Relaxed point defects in Sc2Al2C3 (R-3m)

Each is one defect in a periodic cell, named by the atoms that it adds and removes. Nearby atoms may have rearranged, and its site needn't be the most stable one. Unless it was free, the lattice is the bulk crystal's, which may come from another functional.

Sc in place of one C atom (Al18C26Sc19, charge +4, atomic moments summing to 0.5 μB), loosely relaxed in r2SCAN:
63
Lattice="-1.6879 4.8727 -8.548 -3.3759 3.8982 8.548 5.0638 8.7708 0" pbc="T T T"
C -0.014 5.835 -5.556
C 1.682 8.767 -5.608
C 3.373 11.694 -5.565
Al -1.698 4.863 -5.25
Al -0.015 7.814 -5.161
Al 1.684 10.72 -5.151
Al 0.052 5.866 -3.457
Al -1.699 8.821 -3.495
Al -0.025 11.678 -3.495
Al 1.701 8.766 -3.436
Al 3.401 11.662 -3.402
Al 1.672 14.644 -3.395
C -3.356 7.836 -2.979
C -0.022 7.816 -2.97
C -1.667 10.726 -2.977
C 1.665 10.733 -2.963
C -0.001 13.611 -2.966
Sc 0.367 3.681 -1.27
Sc 1.683 6.819 -1.272
Sc -1.696 7.24 -1.274
Sc -0.004 9.745 -1.263
Sc 3.365 9.742 -1.259
Sc 1.329 12.465 -1.271
Sc -1.684 12.659 -1.261
Sc -0.009 15.581 -1.257
Sc -1.674 4.873 -1.195
Sc -3.378 9.741 -1.246
C -1.692 2.967 -0.089
C -3.336 5.816 -0.086
C -0.033 5.82 -0.101
C -5.055 8.772 0.009
C -1.695 8.833 0.036
C 1.681 8.774 -0.013
C -3.321 11.649 0.038
C -0.042 11.664 0.039
C -1.686 14.601 -0.011
Sc 0 1.949 1.231
Sc 1.722 4.885 1.234
Sc -3.373 7.786 1.234
Sc 0.032 7.81 1.231
Sc 3.365 7.786 1.205
Sc -1.671 10.722 1.301
Sc 1.695 10.71 1.253
Sc -0.003 13.646 1.253
Sc -1.688 4.867 1.417
C -0.028 3.901 2.913
C -1.694 6.791 2.911
C 1.684 6.817 2.905
C -0.006 9.737 2.936
C 1.685 12.663 2.914
C 3.376 9.736 2.983
Al -1.698 2.907 3.431
Al -3.388 5.839 3.429
Al 0.024 5.855 3.357
Al -1.675 8.74 3.389
Al 1.688 8.763 3.398
Al 0.011 11.695 3.41
Al -1.645 6.782 5.055
Al 0.006 9.75 5.113
Al 1.693 12.667 5.138
C -3.326 5.835 5.567
C -1.67 8.734 5.574
C 0.012 11.694 5.576

Sc in place of one C atom (Al18C26Sc19, charge +6, atomic moments summing to 0.5 μB), loosely relaxed in r2SCAN:
63
Lattice="-1.6879 4.8727 -8.548 -3.3759 3.8982 8.548 5.0638 8.7708 0" pbc="T T T"
C -0.034 5.833 -5.61
C 1.66 8.776 -5.582
C 3.378 11.704 -5.586
Al -1.751 4.901 -5.109
Al -0.011 7.802 -5.11
Al 1.69 10.71 -5.099
Al 0.001 5.839 -3.45
Al -1.689 8.773 -3.393
Al 1.667 8.758 -3.405
Al -0.004 11.712 -3.412
Al 3.37 11.734 -3.39
Al 1.68 14.624 -3.363
C -3.39 7.816 -2.961
C -1.705 10.765 -2.97
C -0.036 13.657 -2.962
C -1.686 4.898 -2.93
C -0.012 7.792 -2.938
C 1.69 10.727 -2.921
Sc -3.219 10.216 -1.443
Sc -0.342 15.229 -1.39
Sc -1.446 6.68 -1.302
Sc 1.657 6.826 -1.253
Sc 3.216 9.825 -1.291
Sc -0.027 3.912 -1.233
Sc 0.004 9.771 -1.231
Sc -1.721 12.691 -1.229
Sc 1.66 12.652 -1.219
Sc -3.607 7.935 -0.777
C 1.648 2.964 0.021
C -0.016 5.851 0.03
C 3.308 5.859 0.038
C -1.834 8.797 -0.04
C 1.698 8.768 0.019
C -0.033 11.716 0
C 3.375 11.683 0.018
C 1.596 14.734 -0.044
Sc 0.006 7.815 1.249
Sc -0.024 2.101 1.329
Sc -1.697 4.858 1.264
Sc 1.67 4.88 1.31
Sc 3.224 7.725 1.349
Sc -1.716 10.744 1.26
Sc 1.677 10.726 1.281
Sc -0.026 13.653 1.278
Sc -3.274 7.707 1.685
C -0.032 3.897 2.947
C 1.68 6.832 2.94
C -0.015 9.764 2.938
C 3.348 9.754 2.925
C -1.731 6.839 2.973
C 1.658 12.66 2.951
Al -1.73 2.931 3.447
Al -0.012 5.852 3.421
Al -1.669 8.843 3.425
Al 1.67 8.794 3.424
Al -0.018 11.715 3.399
Al -3.408 5.764 3.499
Al -1.717 6.919 5.052
Al -0.058 9.754 5.058
Al 1.651 12.66 5.2
C -3.363 5.867 5.632
C -1.698 8.806 5.577
C -0.015 11.681 5.648

One C vacancy (Al50C74Sc50, charge +3, atomic moments summing to 0.4 μB), relaxed in r2SCAN:
174
Lattice="-8.4397 -4.8727 8.548 0 9.7454 8.548 -8.4397 4.8727 -8.548" pbc="T T T"
Al -8.44 4.874 -5.147
Al -11.814 2.925 -3.403
Al -8.44 2.931 -3.402
Al -5.065 2.925 -3.404
Al -10.122 5.844 -3.403
Al -6.758 5.844 -3.402
Al -8.439 8.769 -3.404
C -10.128 1.943 -2.964
C -6.751 1.943 -2.964
C -11.821 4.877 -2.965
C -8.439 4.874 -2.963
C -5.057 4.877 -2.965
C -10.133 7.801 -2.965
C -6.746 7.801 -2.965
C -13.516 1.942 -2.948
C -3.363 1.941 -2.948
C -8.439 10.736 -2.949
Sc -15.045 1.057 -1.324
Sc -1.833 1.056 -1.323
Sc -8.44 12.499 -1.317
Sc -11.784 0.976 -1.235
Sc -8.44 0.973 -1.233
Sc -5.095 0.976 -1.235
Sc -13.484 3.921 -1.232
Sc -10.124 3.897 -1.223
Sc -6.756 3.897 -1.223
Sc -3.395 3.92 -1.232
Sc -11.815 6.818 -1.232
Sc -8.44 6.814 -1.224
Sc -5.064 6.819 -1.232
Sc -10.14 9.713 -1.232
Sc -6.74 9.714 -1.232
C -13.556 0 0
C -10.139 0 0.001
C -6.741 0 0
C -3.324 0 0.001
C -11.822 2.921 -0.007
C -8.44 2.921 -0.006
C -5.058 2.921 -0.008
C -10.13 5.848 -0.005
C -6.749 5.848 -0.005
C -3.371 5.838 0
C -8.44 8.777 -0.007
C -5.069 8.78 0
C -10.103 11.736 0.002
C -6.777 11.737 0.001
Sc -13.508 1.95 1.243
Sc -3.371 1.95 1.243
Sc -10.125 1.959 1.239
Sc -6.754 1.959 1.239
Sc -11.808 4.875 1.239
Sc -8.44 4.876 1.239
Sc -5.071 4.875 1.239
Sc -10.123 7.793 1.24
Sc -6.756 7.792 1.24
Sc -8.44 10.726 1.245
C -15.194 0.972 2.931
C -1.687 0.972 2.931
C -8.441 12.671 2.93
C -11.812 0.98 2.955
C -8.44 0.981 2.952
C -5.069 0.98 2.955
C -13.497 3.898 2.955
C -10.126 3.899 2.953
C -6.755 3.899 2.953
C -3.384 3.898 2.955
C -11.811 6.817 2.953
C -8.44 6.818 2.953
C -5.07 6.817 2.953
C -10.125 9.737 2.956
C -6.755 9.737 2.956
Al -13.487 0.019 3.431
Al -10.124 0.016 3.41
Al -6.757 0.016 3.41
Al -3.394 0.018 3.43
Al -15.169 2.93 3.43
Al -11.809 2.928 3.412
Al -8.44 2.928 3.412
Al -5.071 2.928 3.412
Al -1.711 2.93 3.43
Al -13.489 5.844 3.41
Al -10.125 5.845 3.413
Al -6.755 5.845 3.413
Al -3.391 5.844 3.41
Al -11.805 8.759 3.41
Al -8.44 8.762 3.413
Al -5.075 8.759 3.41
Al -10.122 11.67 3.431
Al -6.758 11.67 3.431
Al -10.121 -1.925 5.118
Al -6.758 -1.925 5.118
Al -11.805 0.986 5.139
Al -8.44 0.983 5.136
Al -5.074 0.986 5.139
Al -13.489 3.902 5.139
Al -10.124 3.9 5.135
Al -6.755 3.9 5.136
Al -3.39 3.902 5.138
Al -15.168 6.815 5.118
Al -11.808 6.817 5.136
Al -8.439 6.817 5.136
Al -5.071 6.817 5.136
Al -1.711 6.816 5.118
Al -13.486 9.727 5.118
Al -10.123 9.729 5.139
Al -6.756 9.729 5.138
Al -3.392 9.727 5.118
C -8.439 -2.926 5.619
C -10.124 0.008 5.593
C -6.754 0.008 5.593
C -11.809 2.928 5.596
C -8.439 2.928 5.596
C -5.069 2.928 5.596
C -13.496 5.847 5.593
C -10.125 5.846 5.595
C -6.754 5.847 5.596
C -3.382 5.847 5.593
C -15.193 8.774 5.617
C -11.81 8.765 5.594
C -8.439 8.765 5.596
C -5.068 8.766 5.594
C -1.685 8.773 5.618
Sc -8.44 -0.981 7.304
Sc -10.124 1.953 7.309
Sc -6.756 1.953 7.309
Sc -11.808 4.87 7.309
Sc -8.44 4.869 7.309
Sc -5.072 4.87 7.309
Sc -13.508 7.795 7.305
Sc -10.125 7.786 7.309
Sc -6.755 7.786 7.31
Sc -3.371 7.795 7.305
C -10.102 -1.991 8.547
C -6.777 -1.991 8.547
C -5.069 0.966 8.548
C -3.371 3.906 8.548
C -8.44 0.969 8.556
C -10.13 3.897 8.554
C -6.749 3.897 8.553
C -11.821 6.824 8.556
C -8.44 6.824 8.554
C -5.057 6.824 8.556
Sc -10.14 0.032 9.78
Sc -6.74 0.032 9.781
Sc -11.815 2.927 9.78
Sc -8.439 2.931 9.772
Sc -5.064 2.927 9.78
Sc -13.485 5.825 9.78
Sc -10.123 5.848 9.772
Sc -6.755 5.848 9.772
Sc -3.395 5.825 9.781
Sc -11.784 8.769 9.784
Sc -8.439 8.773 9.782
Sc -5.095 8.769 9.783
Sc -8.439 -2.754 9.866
Sc -15.046 8.689 9.871
Sc -1.834 8.688 9.872
C -8.44 -0.991 11.498
C -10.134 1.944 11.513
C -6.747 1.944 11.513
C -11.822 4.868 11.513
C -8.44 4.871 11.512
C -5.058 4.869 11.514
C -13.517 7.804 11.496
C -10.129 7.802 11.512
C -6.751 7.802 11.512
C -3.364 7.804 11.496
Al -8.44 0.976 11.952
Al -10.122 3.902 11.95
Al -6.758 3.901 11.951
Al -11.814 6.82 11.952
Al -8.44 6.814 11.951
Al -5.065 6.82 11.952
Al -8.439 4.871 13.696

One C vacancy (Al50C74Sc50, charge +2), relaxed in r2SCAN:
174
Lattice="-8.4397 -4.8727 8.548 0 9.7454 8.548 -8.4397 4.8727 -8.548" pbc="T T T"
Al -8.44 4.873 -5.16
Al -11.816 2.924 -3.407
Al -8.44 2.93 -3.41
Al -5.064 2.924 -3.407
Al -10.122 5.844 -3.41
Al -6.757 5.844 -3.409
Al -8.439 8.77 -3.408
C -13.514 1.943 -2.95
C -10.129 1.945 -2.962
C -6.75 1.945 -2.961
C -3.365 1.943 -2.951
C -11.819 4.875 -2.963
C -8.439 4.873 -2.963
C -5.059 4.875 -2.962
C -10.13 7.8 -2.963
C -6.748 7.8 -2.963
C -8.439 10.733 -2.951
Sc -15.089 1.032 -1.291
Sc -1.791 1.031 -1.291
Sc -8.441 12.548 -1.287
Sc -11.794 0.976 -1.236
Sc -8.44 0.973 -1.234
Sc -5.086 0.977 -1.236
Sc -13.49 3.912 -1.234
Sc -10.125 3.897 -1.228
Sc -6.755 3.897 -1.228
Sc -3.39 3.911 -1.234
Sc -11.815 6.818 -1.233
Sc -8.44 6.815 -1.228
Sc -5.065 6.818 -1.232
Sc -10.135 9.722 -1.234
Sc -6.745 9.722 -1.233
C -13.545 0 0
C -10.138 -0.001 0
C -6.742 0 -0.001
C -3.335 0 0
C -11.821 2.921 -0.004
C -8.44 2.921 -0.004
C -5.06 2.921 -0.004
C -1.668 2.891 0
C -10.13 5.848 -0.004
C -6.749 5.848 -0.003
C -3.372 5.84 -0.001
C -8.44 8.775 -0.004
C -5.069 8.778 0.001
C -6.772 11.727 0
Sc -13.507 1.951 1.243
Sc -10.126 1.957 1.237
Sc -6.753 1.957 1.237
Sc -3.373 1.951 1.243
Sc -11.811 4.875 1.238
Sc -8.44 4.876 1.236
Sc -5.069 4.875 1.238
Sc -10.124 7.795 1.238
Sc -6.755 7.795 1.238
Sc -8.44 10.726 1.245
C -15.19 0.974 2.941
C -1.691 0.974 2.941
C -8.441 12.665 2.942
C -11.813 0.978 2.956
C -8.441 0.978 2.954
C -5.068 0.978 2.956
C -13.499 3.898 2.956
C -10.127 3.898 2.954
C -6.754 3.898 2.954
C -3.381 3.898 2.956
C -11.812 6.818 2.955
C -8.44 6.819 2.954
C -5.069 6.818 2.955
C -10.126 9.739 2.956
C -6.754 9.739 2.956
Al -13.492 0.012 3.425
Al -10.125 0.011 3.41
Al -6.755 0.011 3.41
Al -3.388 0.012 3.424
Al -15.176 2.928 3.424
Al -11.811 2.927 3.412
Al -8.44 2.927 3.411
Al -5.069 2.927 3.412
Al -1.704 2.928 3.424
Al -13.494 5.845 3.41
Al -10.125 5.845 3.412
Al -6.755 5.846 3.412
Al -3.386 5.845 3.41
Al -11.809 8.763 3.41
Al -8.44 8.764 3.413
Al -5.071 8.763 3.41
Al -10.124 11.678 3.425
Al -6.756 11.678 3.425
Al -10.123 -1.933 5.123
Al -6.755 -1.933 5.123
Al -11.808 0.982 5.138
Al -8.44 0.981 5.135
Al -5.071 0.982 5.138
Al -13.494 3.9 5.138
Al -10.125 3.899 5.136
Al -6.754 3.899 5.136
Al -3.385 3.9 5.137
Al -15.176 6.817 5.124
Al -11.81 6.818 5.136
Al -8.439 6.818 5.136
Al -5.069 6.818 5.136
Al -1.704 6.817 5.123
Al -13.491 9.733 5.124
Al -10.125 9.734 5.138
Al -6.755 9.734 5.138
Al -3.388 9.732 5.123
C -8.439 -2.92 5.606
C -10.125 0.006 5.592
C -6.753 0.006 5.592
C -11.811 2.927 5.593
C -8.439 2.926 5.593
C -5.067 2.927 5.593
C -13.498 5.847 5.592
C -10.125 5.847 5.593
C -6.753 5.847 5.594
C -3.38 5.847 5.592
C -15.189 8.771 5.607
C -11.812 8.767 5.592
C -8.439 8.767 5.593
C -5.067 8.767 5.592
C -1.69 8.771 5.607
Sc -8.44 -0.981 7.303
Sc -10.125 1.95 7.31
Sc -6.755 1.95 7.31
Sc -11.811 4.87 7.31
Sc -8.44 4.869 7.312
Sc -5.069 4.87 7.31
Sc -13.507 7.794 7.304
Sc -10.126 7.788 7.31
Sc -6.754 7.788 7.311
Sc -3.373 7.794 7.304
C -6.771 -1.981 8.547
C -5.068 0.967 8.548
C -3.372 3.905 8.548
C -1.669 6.853 8.548
C -8.44 0.97 8.552
C -10.13 3.897 8.551
C -6.75 3.897 8.551
C -11.82 6.824 8.552
C -8.44 6.824 8.552
C -5.059 6.824 8.552
Sc -8.439 -2.803 9.835
Sc -10.135 0.023 9.781
Sc -6.744 0.023 9.782
Sc -11.815 2.927 9.78
Sc -8.44 2.931 9.776
Sc -5.065 2.928 9.781
Sc -13.49 5.834 9.781
Sc -10.124 5.848 9.776
Sc -6.755 5.848 9.776
Sc -3.39 5.833 9.782
Sc -15.089 8.714 9.839
Sc -1.79 8.713 9.839
Sc -11.794 8.768 9.784
Sc -8.439 8.772 9.782
Sc -5.086 8.769 9.783
C -8.44 -0.988 11.499
C -10.132 1.945 11.51
C -6.749 1.945 11.511
C -11.821 4.87 11.51
C -8.44 4.872 11.511
C -5.06 4.87 11.511
C -13.515 7.802 11.499
C -10.13 7.8 11.509
C -6.751 7.8 11.51
C -3.366 7.802 11.498
Al -8.44 0.975 11.955
Al -10.123 3.901 11.957
Al -6.758 3.901 11.958
Al -11.816 6.821 11.955
Al -8.44 6.815 11.958
Al -5.064 6.821 11.955
Al -8.44 4.872 13.708
